Relaxed structures: Fm-3m LaS(100) on Fm-3m NdS(100)

1 cell of LaS(100) on 1 of NdS(100), with [01-1] along [011]; the film is strained by −2.2% and −2.2% in the plane and +0.9% along its normal. The learned potential PET-MAD placed the film on the substrate, for up to three pairs of terminations. DFT then relaxed up to 6 Å on each side of the interface, with the rest of the substrate held and the rest of the film rigid, and the same atoms of each slab alone.

The interface (4 La, 5 Nd and 9 S atoms), relaxed in r2SCAN+rVV10:
18
Lattice="4.0555 0 0 0 4.0555 0 0 0 38.4" pbc="T T F"
S 2.029 2.035 7.255
Nd 0 0.007 7.513
S 0 0.006 10.343
Nd 2.029 2.033 10.325
Nd 0 0 13.282
S 2.028 2.028 13.282
Nd 2.028 2.024 16.146
S 0.001 4.052 16.128
S 2.029 2.021 19.002
Nd 0.001 4.048 18.988
La 2.029 2.018 21.916
S 0.001 4.046 21.892
S 2.029 2.017 24.844
La 0.001 4.044 24.866
La 2.03 2.016 27.775
S 0.001 4.045 27.769
La 0.001 4.046 30.599
S 2.029 2.019 30.857

The strained slab of Fm-3m LaS(100) alone (4 La and 4 S atoms), relaxed in r2SCAN+rVV10:
8
Lattice="4.0555 0 0 0 4.0555 0 0 0 22.4" pbc="T T F"
S 0.002 4.043 6.669
La 2.029 2.015 6.953
S 2.03 2.013 9.76
La 0.002 4.041 9.75
La 2.03 2.011 12.668
S 0.001 4.04 12.662
La 0.002 4.041 15.492
S 2.03 2.014 15.75
